Relaxed structures from a DFT study of these cases:
- a 2-atom Ru cluster on bare cubic TaN(100), distorted
- a single Ru adatom on bare cubic TaN(100), distorted
- a 3-atom Ru cluster on bare cubic TaN(100), distorted
- a 4-atom Ru cluster on bare cubic TaN(100), distorted
- a 5-atom Ru cluster on bare cubic TaN(100), distorted
- a 6-atom Ru cluster on bare cubic TaN(100), distorted

They can include metastable forms and reference structures, such as a clean host or a free molecule. Learned potentials proposed many of the starting structures, and made any amorphous part.

A slab (N48Ru5Ta48), relaxed in PBEsol with the first 32 atoms held:
101
Lattice="12.4087 0 0 0 12.4087 0 0 0 23.4" pbc="T T F"
N 0 0 2
N 3.102 0 2
N 6.204 0 2
N 9.307 0 2
Ta 1.551 1.551 2
Ta 4.653 1.551 2
Ta 7.755 1.551 2
Ta 10.858 1.551 2
N 0 3.102 2
N 3.102 3.102 2
N 6.204 3.102 2
N 9.307 3.102 2
Ta 1.551 4.653 2
Ta 4.653 4.653 2
Ta 7.755 4.653 2
Ta 10.858 4.653 2
N 0 6.204 2
N 3.102 6.204 2
N 6.204 6.204 2
N 9.307 6.204 2
Ta 1.551 7.755 2
Ta 4.653 7.755 2
Ta 7.755 7.755 2
Ta 10.858 7.755 2
N 0 9.306 2
N 3.102 9.306 2
N 6.204 9.306 2
N 9.307 9.306 2
Ta 1.551 10.858 2
Ta 4.653 10.858 2
Ta 7.755 10.858 2
Ta 10.858 10.858 2
N 10.86 1.39 4.15
N 1.549 1.719 4.105
Ta 6.05 3.105 4.084
Ta 9.461 3.103 4.089
N 1.554 4.498 4.106
N 7.762 4.513 4.123
Ta 6.369 6.229 4.075
Ta 9.149 6.236 4.085
N 1.556 7.922 4.113
N 1.563 10.695 4.101
N 7.755 10.703 4.099
N 4.645 11.026 4.1
N 10.855 11.023 4.1
Ta 0.129 0.006 4.187
Ta 2.966 0.011 4.167
Ta 6.337 0.015 4.21
Ta 9.16 0.013 4.171
N 4.651 1.393 4.154
N 7.755 1.706 4.17
Ta 3.254 3.102 4.16
Ta 12.264 3.105 4.195
N 4.664 4.809 4.186
N 10.852 4.814 4.163
Ta 0.118 6.208 4.204
Ta 2.99 6.207 4.197
N 4.663 7.598 4.168
N 10.864 7.604 4.153
N 7.754 7.924 4.211
Ta 3.259 9.301 4.157
Ta 6.065 9.3 4.185
Ta 9.442 9.299 4.169
Ta 12.274 9.305 4.178
Ta 1.534 1.524 6.197
N 9.317 3.03 6.188
N 6.19 3.067 6.181
Ta 1.543 4.665 6.201
N 6.138 6.236 6.185
N 9.421 6.227 6.19
Ta 1.543 7.741 6.204
Ta 4.662 10.845 6.193
Ta 10.887 10.839 6.191
Ta 1.524 10.873 6.196
Ta 7.727 10.908 6.193
Ta 7.725 1.47 6.348
Ta 4.661 1.562 6.304
Ta 10.916 1.596 6.296
Ta 7.764 4.687 6.32
Ta 4.647 7.763 6.305
Ta 10.871 7.798 6.284
Ta 4.58 4.641 6.389
Ta 10.949 4.594 6.356
Ta 7.76 7.789 6.444
N 9.293 9.352 6.449
N 0.078 3.083 6.547
N 3.068 3.079 6.461
N 0.005 6.205 6.524
N 3.073 6.209 6.514
N 3.083 9.326 6.494
N 6.216 9.326 6.493
N 3.091 12.396 6.509
N 9.333 12.397 6.458
N 0.03 9.32 6.554
N 6.16 12.378 6.55
N 12.406 12.399 6.565
Ru 6.414 3.403 8.142
Ru 9.1 3.454 8.144
Ru 6.405 6.005 8.169
Ru 8.954 6.1 8.152
Ru 7.745 4.678 9.805

A slab (N48Ru5Ta48), relaxed in PBEsol with the first 32 atoms held:
101
Lattice="12.4087 0 0 0 12.4087 0 0 0 23.4" pbc="T T F"
N 0 0 2
N 3.102 0 2
N 6.204 0 2
N 9.307 0 2
Ta 1.551 1.551 2
Ta 4.653 1.551 2
Ta 7.755 1.551 2
Ta 10.858 1.551 2
N 0 3.102 2
N 3.102 3.102 2
N 6.204 3.102 2
N 9.307 3.102 2
Ta 1.551 4.653 2
Ta 4.653 4.653 2
Ta 7.755 4.653 2
Ta 10.858 4.653 2
N 0 6.204 2
N 3.102 6.204 2
N 6.204 6.204 2
N 9.307 6.204 2
Ta 1.551 7.755 2
Ta 4.653 7.755 2
Ta 7.755 7.755 2
Ta 10.858 7.755 2
N 0 9.306 2
N 3.102 9.306 2
N 6.204 9.306 2
N 9.307 9.306 2
Ta 1.551 10.858 2
Ta 4.653 10.858 2
Ta 7.755 10.858 2
Ta 10.858 10.858 2
Ta 2.93 6.191 4.045
Ta 0.151 0.007 4.146
N 4.661 1.376 4.09
N 10.875 1.407 4.111
N 1.552 1.714 4.092
N 7.751 1.72 4.112
Ta 3.253 3.107 4.137
Ta 6.047 3.106 4.131
Ta 12.274 3.127 4.139
N 7.736 4.5 4.119
N 10.861 4.83 4.123
Ta 0.176 6.189 4.135
N 10.878 7.582 4.13
N 7.745 7.92 4.112
Ta 3.263 9.316 4.07
Ta 6.057 9.323 4.128
Ta 12.279 9.304 4.148
N 1.555 10.699 4.139
N 7.782 10.697 4.105
N 10.873 11.024 4.106
Ta 9.195 0.014 4.208
Ta 9.432 3.116 4.199
N 1.556 4.494 4.186
N 4.655 4.792 4.193
Ta 6.296 6.207 4.156
Ta 9.179 6.213 4.221
N 4.658 7.631 4.196
N 1.551 7.898 4.177
Ta 9.448 9.301 4.184
N 4.657 11.009 4.169
Ta 6.343 12.4 4.155
Ta 2.985 12.378 4.259
N 3.128 6.198 6.067
Ta 1.569 1.474 6.192
Ta 4.643 1.541 6.184
Ta 7.801 1.491 6.206
Ta 10.796 1.53 6.201
Ta 10.807 4.615 6.224
Ta 7.859 4.689 6.239
Ta 7.863 7.715 6.237
Ta 10.793 7.759 6.236
N 3.102 9.315 6.193
Ta 7.812 10.911 6.197
Ta 10.798 10.865 6.195
N 12.344 6.194 6.348
N 6.229 9.321 6.341
Ta 1.532 10.932 6.321
Ta 4.701 10.943 6.344
N 3.106 3.038 6.403
N 0.011 3.092 6.376
N 6.205 3.098 6.36
N 6.306 6.203 6.421
N 12.39 9.308 6.375
N 12.382 0.002 6.493
Ta 1.659 4.644 6.545
Ta 4.592 4.657 6.55
Ta 1.605 7.766 6.499
Ta 4.632 7.769 6.514
N 3.117 0.034 6.592
N 6.233 0.012 6.557
N 9.283 3.057 6.582
N 9.351 6.192 6.607
N 9.29 9.34 6.575
N 9.325 0 6.667
Ru 3.124 9.781 8.096
Ru 0.778 6.204 8.234
Ru 5.389 6.206 8.284
Ru 3.089 7.383 8.588
Ru 3.095 4.942 8.668

A slab (N48Ru5Ta48), relaxed in PBEsol with the first 32 atoms held:
101
Lattice="12.4087 0 0 0 12.4087 0 0 0 23.4" pbc="T T F"
N 0 0 2
N 3.102 0 2
N 6.204 0 2
N 9.307 0 2
Ta 1.551 1.551 2
Ta 4.653 1.551 2
Ta 7.755 1.551 2
Ta 10.858 1.551 2
N 0 3.102 2
N 3.102 3.102 2
N 6.204 3.102 2
N 9.307 3.102 2
Ta 1.551 4.653 2
Ta 4.653 4.653 2
Ta 7.755 4.653 2
Ta 10.858 4.653 2
N 0 6.204 2
N 3.102 6.204 2
N 6.204 6.204 2
N 9.307 6.204 2
Ta 1.551 7.755 2
Ta 4.653 7.755 2
Ta 7.755 7.755 2
Ta 10.858 7.755 2
N 0 9.306 2
N 3.102 9.306 2
N 6.204 9.306 2
N 9.307 9.306 2
Ta 1.551 10.858 2
Ta 4.653 10.858 2
Ta 7.755 10.858 2
Ta 10.858 10.858 2
N 1.56 1.689 4.12
N 7.764 1.707 4.103
Ta 3.264 3.094 4.088
Ta 9.465 3.101 4.144
Ta 12.25 3.092 4.085
N 1.55 4.492 4.136
N 7.752 4.48 4.103
N 4.649 7.586 4.109
N 10.851 7.578 4.107
N 1.563 7.903 4.103
N 7.776 7.919 4.102
Ta 3.249 9.314 4.15
Ta 9.474 9.306 4.144
N 7.773 10.684 4.113
N 4.666 11.013 4.146
Ta 0.16 12.375 4.073
Ta 2.947 12.369 4.091
N 4.652 1.38 4.153
N 10.865 1.391 4.191
Ta 6.062 3.092 4.202
N 4.663 4.81 4.154
N 10.856 4.812 4.151
Ta 0.127 6.185 4.231
Ta 2.962 6.184 4.166
Ta 6.333 6.198 4.196
Ta 9.17 6.19 4.158
Ta 6.081 9.306 4.187
Ta 12.279 9.306 4.196
N 1.554 10.68 4.204
N 10.867 11.009 4.168
Ta 6.329 12.404 4.213
Ta 9.189 12.401 4.184
Ta 7.729 1.532 6.196
N 0.018 3.163 6.185
N 3.108 3.191 6.188
Ta 7.732 4.68 6.192
Ta 1.5 7.703 6.197
Ta 7.713 7.746 6.197
Ta 4.714 7.769 6.195
Ta 10.886 7.769 6.196
Ta 7.718 10.862 6.2
N 3.232 12.376 6.191
N 12.341 12.38 6.189
Ta 1.555 1.502 6.314
Ta 4.744 1.618 6.345
Ta 4.73 4.602 6.295
Ta 10.884 4.641 6.299
Ta 1.534 4.764 6.29
Ta 4.696 10.805 6.275
Ta 10.883 10.827 6.309
Ta 10.806 1.585 6.416
N 9.275 3.117 6.424
N 3.14 6.233 6.444
N 3.1 9.258 6.405
Ta 1.539 10.809 6.434
N 6.199 0.003 6.541
N 9.296 6.217 6.486
N 0.02 9.274 6.526
N 9.293 9.29 6.468
N 9.284 12.405 6.47
N 6.289 3.121 6.57
N 6.206 6.207 6.59
N 12.358 6.229 6.585
N 6.247 9.289 6.599
Ru 2.712 0.049 8.143
Ru 0.136 2.709 8.127
Ru 2.889 2.701 8.129
Ru 0.186 0.141 8.18
Ru 1.532 1.497 9.793

A slab (N48Ru5Ta48, net moment 3.2 μB), relaxed in r2SCAN+rVV10 with the first 32 atoms held:
101
Lattice="12.4087 0 0 0 12.4087 0 0 0 23.4" pbc="T T F"
N 0 0 2
N 3.102 0 2
N 6.204 0 2
N 9.307 0 2
Ta 1.551 1.551 2
Ta 4.653 1.551 2
Ta 7.755 1.551 2
Ta 10.858 1.551 2
N 0 3.102 2
N 3.102 3.102 2
N 6.204 3.102 2
N 9.307 3.102 2
Ta 1.551 4.653 2
Ta 4.653 4.653 2
Ta 7.755 4.653 2
Ta 10.858 4.653 2
N 0 6.204 2
N 3.102 6.204 2
N 6.204 6.204 2
N 9.307 6.204 2
Ta 1.551 7.755 2
Ta 4.653 7.755 2
Ta 7.755 7.755 2
Ta 10.858 7.755 2
N 0 9.306 2
N 3.102 9.306 2
N 6.204 9.306 2
N 9.307 9.306 2
Ta 1.551 10.858 2
Ta 4.653 10.858 2
Ta 7.755 10.858 2
Ta 10.858 10.858 2
Ta 0.18 0.013 4.12
N 4.663 1.363 4.113
N 10.883 1.398 4.146
N 1.564 1.728 4.098
N 7.746 1.745 4.105
Ta 3.272 3.111 4.133
Ta 6.016 3.11 4.128
Ta 12.263 3.128 4.131
N 7.725 4.494 4.147
N 10.862 4.846 4.123
Ta 0.191 6.197 4.118
Ta 2.91 6.197 4.054
Ta 6.308 6.211 4.145
N 7.728 7.937 4.108
Ta 3.272 9.325 4.076
Ta 6.011 9.326 4.12
Ta 12.268 9.299 4.143
N 7.754 10.683 4.128
N 10.89 11.041 4.112
Ta 6.371 0.002 4.159
Ta 9.188 0.01 4.226
Ta 9.434 3.122 4.247
N 1.55 4.492 4.192
N 4.654 4.809 4.203
Ta 9.162 6.213 4.25
N 4.651 7.623 4.198
N 10.874 7.574 4.15
N 1.549 7.906 4.191
Ta 9.441 9.304 4.221
N 1.55 10.696 4.157
N 4.669 11.031 4.182
Ta 2.989 12.375 4.334
N 3.112 6.188 6.093
Ta 1.6 1.459 6.214
Ta 4.612 1.546 6.207
Ta 7.816 1.488 6.212
Ta 10.747 1.565 6.234
Ta 10.782 4.577 6.233
Ta 7.864 7.719 6.221
Ta 10.763 7.804 6.245
N 3.098 9.266 6.22
Ta 10.758 10.826 6.21
Ta 7.846 10.899 6.221
Ta 7.863 4.676 6.253
N 12.344 6.2 6.314
N 6.19 9.305 6.321
N 0.012 3.09 6.365
N 3.102 3.07 6.408
N 6.179 3.112 6.357
N 6.286 6.212 6.445
N 12.401 9.305 6.371
Ta 4.662 10.942 6.387
Ta 1.579 10.95 6.354
N 12.39 12.403 6.439
N 6.226 12.405 6.533
Ta 1.637 4.65 6.612
Ta 4.587 4.67 6.634
N 9.368 6.198 6.648
Ta 1.585 7.748 6.604
Ta 4.605 7.736 6.644
N 3.129 0.064 6.728
N 9.242 3.067 6.68
N 9.252 9.327 6.688
N 9.34 12.407 6.724
Ru 3.138 9.87 8.128
Ru 0.743 6.169 8.32
Ru 5.278 6.157 8.444
Ru 3.035 7.436 8.683
Ru 3.027 4.929 8.788

A slab (N48Ru5Ta48, net moment 0.7 μB), relaxed in RPBE with the first 32 atoms held:
101
Lattice="12.4087 0 0 0 12.4087 0 0 0 23.4" pbc="T T F"
N 0 0 2
N 3.102 0 2
N 6.204 0 2
N 9.307 0 2
Ta 1.551 1.551 2
Ta 4.653 1.551 2
Ta 7.755 1.551 2
Ta 10.858 1.551 2
N 0 3.102 2
N 3.102 3.102 2
N 6.204 3.102 2
N 9.307 3.102 2
Ta 1.551 4.653 2
Ta 4.653 4.653 2
Ta 7.755 4.653 2
Ta 10.858 4.653 2
N 0 6.204 2
N 3.102 6.204 2
N 6.204 6.204 2
N 9.307 6.204 2
Ta 1.551 7.755 2
Ta 4.653 7.755 2
Ta 7.755 7.755 2
Ta 10.858 7.755 2
N 0 9.306 2
N 3.102 9.306 2
N 6.204 9.306 2
N 9.307 9.306 2
Ta 1.551 10.858 2
Ta 4.653 10.858 2
Ta 7.755 10.858 2
Ta 10.858 10.858 2
N 4.604 1.393 4.141
N 1.569 1.707 4.145
Ta 0.195 6.192 4.146
Ta 2.998 6.191 4.119
Ta 3.234 9.305 4.134
N 10.889 11.012 4.149
Ta 0.138 0.015 4.203
Ta 6.293 0.016 4.236
N 10.879 1.431 4.152
N 7.757 1.707 4.188
Ta 3.238 3.138 4.179
Ta 6.06 3.088 4.175
Ta 12.277 3.135 4.189
N 1.563 4.516 4.232
N 7.73 4.513 4.171
N 4.676 4.775 4.164
N 10.872 4.835 4.193
Ta 6.291 6.216 4.166
N 4.657 7.645 4.168
N 10.875 7.59 4.2
N 7.744 7.914 4.163
Ta 6.051 9.321 4.176
Ta 9.424 9.317 4.236
Ta 12.276 9.299 4.193
N 1.539 10.706 4.19
N 7.741 10.729 4.185
N 4.639 11.001 4.206
Ta 9.218 0.013 4.267
Ta 9.421 3.121 4.267
Ta 9.211 6.211 4.324
N 1.563 7.882 4.256
Ta 2.978 12.364 4.396
N 3.201 6.146 6.227
Ta 1.577 1.491 6.301
Ta 4.651 1.528 6.29
Ta 7.842 1.454 6.348
Ta 10.755 1.483 6.321
Ta 7.806 4.696 6.319
N 12.36 6.215 6.324
Ta 7.809 7.722 6.301
N 3.164 9.216 6.333
Ta 7.857 10.948 6.34
Ta 10.747 10.923 6.311
N 0.01 3.103 6.44
Ta 10.788 4.64 6.367
N 6.183 6.214 6.393
Ta 10.754 7.753 6.379
N 6.166 9.263 6.439
N 12.378 9.321 6.428
Ta 4.676 10.911 6.447
N 3.138 3.084 6.453
N 6.163 3.145 6.465
Ta 1.551 10.947 6.458
N 12.394 12.407 6.64
N 9.269 3.077 6.729
Ta 1.559 7.782 6.695
N 9.267 9.328 6.734
N 6.229 12.405 6.715
N 3.123 0.072 6.803
Ta 1.629 4.657 6.801
N 9.3 6.198 6.773
N 9.311 0.006 7.047
Ta 4.604 4.689 7.034
Ta 4.589 7.644 7.019
Ru 0.401 6.24 8.322
Ru 3.039 9.866 8.264
Ru 2.79 7.439 8.893
Ru 4.919 5.997 9.032
Ru 2.628 4.897 9.06

A slab (N48Ru5Ta48, net moment 2.3 μB), relaxed in r2SCAN+rVV10 with the first 32 atoms held:
101
Lattice="12.4087 0 0 0 12.4087 0 0 0 23.4" pbc="T T F"
N 0 0 2
N 3.102 0 2
N 6.204 0 2
N 9.307 0 2
Ta 1.551 1.551 2
Ta 4.653 1.551 2
Ta 7.755 1.551 2
Ta 10.858 1.551 2
N 0 3.102 2
N 3.102 3.102 2
N 6.204 3.102 2
N 9.307 3.102 2
Ta 1.551 4.653 2
Ta 4.653 4.653 2
Ta 7.755 4.653 2
Ta 10.858 4.653 2
N 0 6.204 2
N 3.102 6.204 2
N 6.204 6.204 2
N 9.307 6.204 2
Ta 1.551 7.755 2
Ta 4.653 7.755 2
Ta 7.755 7.755 2
Ta 10.858 7.755 2
N 0 9.306 2
N 3.102 9.306 2
N 6.204 9.306 2
N 9.307 9.306 2
Ta 1.551 10.858 2
Ta 4.653 10.858 2
Ta 7.755 10.858 2
Ta 10.858 10.858 2
N 10.906 1.532 4.146
N 4.468 1.577 4.12
N 7.997 1.667 4.141
Ta 2.908 3.283 4.145
Ta 9.509 3.283 4.139
Ta 12.397 3.29 4.099
N 4.674 4.628 4.105
N 7.723 4.614 4.08
Ta 0.013 6.056 4.124
N 4.449 7.506 4.141
N 7.873 7.748 4.111
N 1.522 7.756 4.119
Ta 6.05 9.164 4.14
Ta 9.401 9.375 4.136
N 7.607 10.711 4.088
Ta 0.205 12.384 4.074
Ta 2.899 12.394 4.077
Ta 6.222 0.115 4.226
N 1.496 1.697 4.205
Ta 6.209 2.96 4.178
Ta 2.884 5.996 4.15
Ta 9.47 6.003 4.179
Ta 6.183 6.241 4.238
N 10.849 7.657 4.207
Ta 3.237 9.266 4.159
N 1.555 10.657 4.248
N 4.673 10.955 4.183
Ta 9.287 12.29 4.18
N 10.971 10.968 4.264
Ta 12.309 9.285 4.359
N 1.415 4.627 4.919
N 10.994 4.665 4.918
N 12.389 0.01 6.195
Ta 7.673 1.464 6.226
Ta 7.611 4.763 6.21
Ta 4.755 7.629 6.247
Ta 7.605 7.624 6.227
Ta 7.783 10.915 6.173
N 3.138 12.34 6.162
Ta 4.762 1.456 6.323
N 3.262 3.074 6.266
Ta 4.744 4.71 6.26
Ta 1.449 7.762 6.274
Ta 10.926 7.808 6.317
Ta 4.747 10.915 6.336
N 9.26 3.084 6.405
N 12.403 3.062 6.385
N 3.053 6.205 6.44
N 3.13 9.246 6.369
N 9.28 9.286 6.418
Ta 10.974 10.792 6.425
N 9.331 0.003 6.473
Ta 1.589 1.562 6.46
N 6.234 3.072 6.503
N 9.284 6.21 6.478
N 6.219 9.29 6.459
Ta 1.514 10.727 6.48
Ta 10.837 1.557 6.585
N 6.28 12.328 6.684
N 0.007 9.259 6.774
Ta 10.911 4.527 6.888
Ta 1.42 4.65 6.922
N 12.369 6.233 6.892
N 6.193 6.212 6.972
Ru 0.197 0.052 8.215
Ru 2.824 0.064 8.169
Ru 2.747 2.804 8.32
Ru 0.078 2.635 8.372
Ru 1.573 1.325 9.924

A slab (N48Ru5Ta48, net moment 2.3 μB), relaxed in RPBE with the first 32 atoms held:
101
Lattice="12.4087 0 0 0 12.4087 0 0 0 23.4" pbc="T T F"
N 0 0 2
N 3.102 0 2
N 6.204 0 2
N 9.307 0 2
Ta 1.551 1.551 2
Ta 4.653 1.551 2
Ta 7.755 1.551 2
Ta 10.858 1.551 2
N 0 3.102 2
N 3.102 3.102 2
N 6.204 3.102 2
N 9.307 3.102 2
Ta 1.551 4.653 2
Ta 4.653 4.653 2
Ta 7.755 4.653 2
Ta 10.858 4.653 2
N 0 6.204 2
N 3.102 6.204 2
N 6.204 6.204 2
N 9.307 6.204 2
Ta 1.551 7.755 2
Ta 4.653 7.755 2
Ta 7.755 7.755 2
Ta 10.858 7.755 2
N 0 9.306 2
N 3.102 9.306 2
N 6.204 9.306 2
N 9.307 9.306 2
Ta 1.551 10.858 2
Ta 4.653 10.858 2
Ta 7.755 10.858 2
Ta 10.858 10.858 2
Ta 3.14 3.124 4.134
N 7.833 4.513 4.14
N 4.515 7.834 4.141
N 10.912 7.775 4.148
N 7.778 10.911 4.146
Ta 12.369 12.369 4.131
N 4.513 1.452 4.24
N 7.878 1.472 4.205
Ta 9.494 2.937 4.205
Ta 12.244 2.942 4.158
Ta 6.179 2.994 4.224
N 1.463 4.508 4.229
N 4.695 4.703 4.163
N 10.854 4.691 4.16
Ta 2.989 6.187 4.227
Ta 9.243 6.236 4.219
Ta 6.268 6.267 4.187
N 1.468 7.886 4.213
N 7.974 7.974 4.182
Ta 6.237 9.244 4.222
Ta 2.937 9.492 4.206
Ta 9.531 9.531 4.196
Ta 12.386 9.523 4.181
N 4.691 10.854 4.161
Ta 2.94 12.243 4.157
Ta 9.52 12.387 4.182
N 1.542 1.543 4.26
Ta 6.184 0.073 4.359
Ta 0.077 6.184 4.356
N 10.935 1.416 4.921
N 1.416 10.934 4.923
N 10.976 10.977 4.997
Ta 7.699 1.526 6.346
N 3.198 3.201 6.261
Ta 7.622 4.808 6.311
Ta 4.809 7.622 6.312
Ta 1.528 7.7 6.349
Ta 10.92 7.695 6.308
Ta 7.69 10.921 6.309
N 3.151 0.011 6.363
N 0.012 3.153 6.361
Ta 10.941 4.713 6.407
Ta 4.771 4.771 6.373
Ta 7.67 7.669 6.351
Ta 4.712 10.938 6.408
Ta 4.739 1.551 6.534
N 9.281 3.115 6.457
Ta 1.554 4.74 6.523
N 3.114 9.281 6.459
N 9.311 9.31 6.492
N 0.027 0.028 6.648
Ta 1.573 1.573 6.595
N 6.258 3.139 6.587
N 9.306 6.216 6.585
N 3.139 6.259 6.591
N 6.217 9.305 6.589
N 6.226 0.019 6.846
N 0.019 6.229 6.841
N 9.254 0.002 6.858
N 0.002 9.254 6.862
Ta 10.836 1.52 6.959
Ta 1.517 10.837 6.962
Ta 10.953 10.953 7.014
N 6.26 6.258 7.16
Ru 2.949 2.946 8.321
Ru 2.953 0.27 8.443
Ru 0.269 2.954 8.438
Ru 0.295 0.296 8.649
Ru 1.735 1.739 10.147

A slab (N48Ru6Ta48), relaxed in PBEsol with the first 32 atoms held:
102
Lattice="12.4087 0 0 0 12.4087 0 0 0 23.4" pbc="T T F"
N 0 0 2
N 3.102 0 2
N 6.204 0 2
N 9.307 0 2
Ta 1.551 1.551 2
Ta 4.653 1.551 2
Ta 7.755 1.551 2
Ta 10.858 1.551 2
N 0 3.102 2
N 3.102 3.102 2
N 6.204 3.102 2
N 9.307 3.102 2
Ta 1.551 4.653 2
Ta 4.653 4.653 2
Ta 7.755 4.653 2
Ta 10.858 4.653 2
N 0 6.204 2
N 3.102 6.204 2
N 6.204 6.204 2
N 9.307 6.204 2
Ta 1.551 7.755 2
Ta 4.653 7.755 2
Ta 7.755 7.755 2
Ta 10.858 7.755 2
N 0 9.306 2
N 3.102 9.306 2
N 6.204 9.306 2
N 9.307 9.306 2
Ta 1.551 10.858 2
Ta 4.653 10.858 2
Ta 7.755 10.858 2
Ta 10.858 10.858 2
Ta 2.983 0.047 4.148
Ta 6.326 0.026 4.138
Ta 9.122 0.011 4.142
N 10.848 1.383 4.112
N 1.505 1.725 4.1
N 7.762 1.687 4.13
Ta 6.062 3.042 4.057
Ta 3.234 3.065 4.111
Ta 9.44 3.096 4.134
N 1.544 4.501 4.14
N 7.768 4.506 4.119
N 4.641 4.763 4.117
N 10.823 4.838 4.129
Ta 2.982 6.212 4.124
Ta 6.356 6.187 4.106
Ta 9.116 6.244 4.107
N 10.85 7.623 4.13
N 1.55 7.917 4.144
N 1.582 10.717 4.118
N 7.74 10.707 4.093
N 4.621 11.024 4.098
N 10.842 11.041 4.112
N 4.642 1.41 4.154
Ta 12.255 3.132 4.207
Ta 0.108 6.209 4.217
N 4.654 7.598 4.18
Ta 3.244 9.302 4.175
Ta 6.071 9.298 4.22
Ta 9.431 9.318 4.156
Ta 12.294 9.328 4.213
Ta 0.124 12.407 4.206
N 7.732 7.919 4.259
N 6.219 3.016 6.136
Ta 1.523 1.504 6.188
Ta 10.915 1.578 6.198
Ta 10.945 4.664 6.245
N 9.372 6.249 6.231
N 6.195 6.285 6.18
Ta 4.66 10.838 6.195
Ta 1.472 10.877 6.206
Ta 7.724 10.893 6.189
Ta 10.913 10.852 6.2
N 3.065 3.032 6.292
N 9.347 3.044 6.349
Ta 1.474 4.703 6.281
N 3.038 6.286 6.279
Ta 1.462 7.788 6.265
Ta 10.913 7.816 6.256
N 3.137 0.046 6.428
N 6.187 0.055 6.352
N 9.26 0.051 6.401
Ta 4.61 4.542 6.394
Ta 7.79 4.536 6.409
Ta 4.661 7.871 6.362
N 9.313 9.352 6.447
Ta 7.668 7.861 6.491
N 3.05 9.368 6.471
N 12.376 0.001 6.614
N 0.038 3.089 6.585
N 12.378 6.238 6.594
N 6.213 9.395 6.6
N 0.002 9.361 6.664
Ta 7.668 1.636 6.889
Ta 4.764 1.702 6.928
Ru 6.168 5.933 8.077
Ru 8.804 6.051 8.112
Ru 3.547 5.935 8.152
Ru 4.961 3.649 8.724
Ru 7.381 3.804 8.794
Ru 6.384 1.51 8.914

A slab (N48Ru6Ta48), relaxed in PBEsol with the first 32 atoms held:
102
Lattice="12.4087 0 0 0 12.4087 0 0 0 23.4" pbc="T T F"
N 0 0 2
N 3.102 0 2
N 6.204 0 2
N 9.307 0 2
Ta 1.551 1.551 2
Ta 4.653 1.551 2
Ta 7.755 1.551 2
Ta 10.858 1.551 2
N 0 3.102 2
N 3.102 3.102 2
N 6.204 3.102 2
N 9.307 3.102 2
Ta 1.551 4.653 2
Ta 4.653 4.653 2
Ta 7.755 4.653 2
Ta 10.858 4.653 2
N 0 6.204 2
N 3.102 6.204 2
N 6.204 6.204 2
N 9.307 6.204 2
Ta 1.551 7.755 2
Ta 4.653 7.755 2
Ta 7.755 7.755 2
Ta 10.858 7.755 2
N 0 9.306 2
N 3.102 9.306 2
N 6.204 9.306 2
N 9.307 9.306 2
Ta 1.551 10.858 2
Ta 4.653 10.858 2
Ta 7.755 10.858 2
Ta 10.858 10.858 2
N 4.676 1.387 4.105
N 10.879 1.395 4.104
N 1.535 1.717 4.109
N 7.754 1.711 4.093
Ta 6.066 3.118 4.139
N 4.665 4.817 4.138
Ta 0.159 6.2 4.089
Ta 6.389 6.182 4.11
Ta 9.147 6.181 4.096
N 4.678 7.6 4.118
N 10.858 7.613 4.124
N 1.552 7.912 4.142
Ta 9.46 9.343 4.067
Ta 12.245 9.334 4.092
N 1.561 10.694 4.148
N 4.662 11.029 4.122
Ta 0.146 12.384 4.147
Ta 6.37 12.4 4.133
Ta 2.98 0.001 4.193
Ta 3.227 3.111 4.204
Ta 9.44 3.109 4.204
Ta 12.261 3.125 4.155
N 1.56 4.497 4.16
N 7.756 4.482 4.211
N 10.863 4.816 4.168
Ta 2.995 6.2 4.222
N 7.759 7.904 4.162
Ta 3.216 9.306 4.225
Ta 6.066 9.325 4.154
N 7.763 10.704 4.171
N 10.866 11.019 4.225
Ta 9.191 12.394 4.22
Ta 1.616 1.525 6.195
Ta 7.808 1.494 6.187
Ta 4.586 1.558 6.196
Ta 10.807 1.616 6.199
N 0.059 6.166 6.204
N 6.097 6.219 6.235
N 9.31 6.16 6.239
Ta 4.562 7.771 6.234
N 0.129 9.313 6.195
N 9.276 9.344 6.207
Ta 4.596 10.843 6.207
Ta 4.572 4.608 6.253
Ta 10.862 4.597 6.334
Ta 1.62 4.674 6.298
Ta 1.675 7.714 6.295
Ta 10.846 7.778 6.317
Ta 1.601 10.892 6.273
Ta 7.813 10.897 6.312
N 6.198 0.003 6.44
N 12.404 0.041 6.407
N 0.037 3.063 6.418
N 6.201 3.054 6.394
Ta 7.812 4.548 6.411
Ta 7.71 7.826 6.395
N 6.163 9.338 6.402
Ta 10.861 10.889 6.457
N 3.137 0.011 6.619
N 9.362 0.021 6.569
N 3.077 3.067 6.631
N 9.285 3.074 6.599
N 3.156 6.17 6.61
N 3.082 9.34 6.594
Ru 6.796 6.119 8.079
Ru 11.987 9.195 8.131
Ru 11.989 6.427 8.155
Ru 9.28 6.621 8.224
Ru 9.471 9.131 8.218
Ru 10.805 7.742 9.815
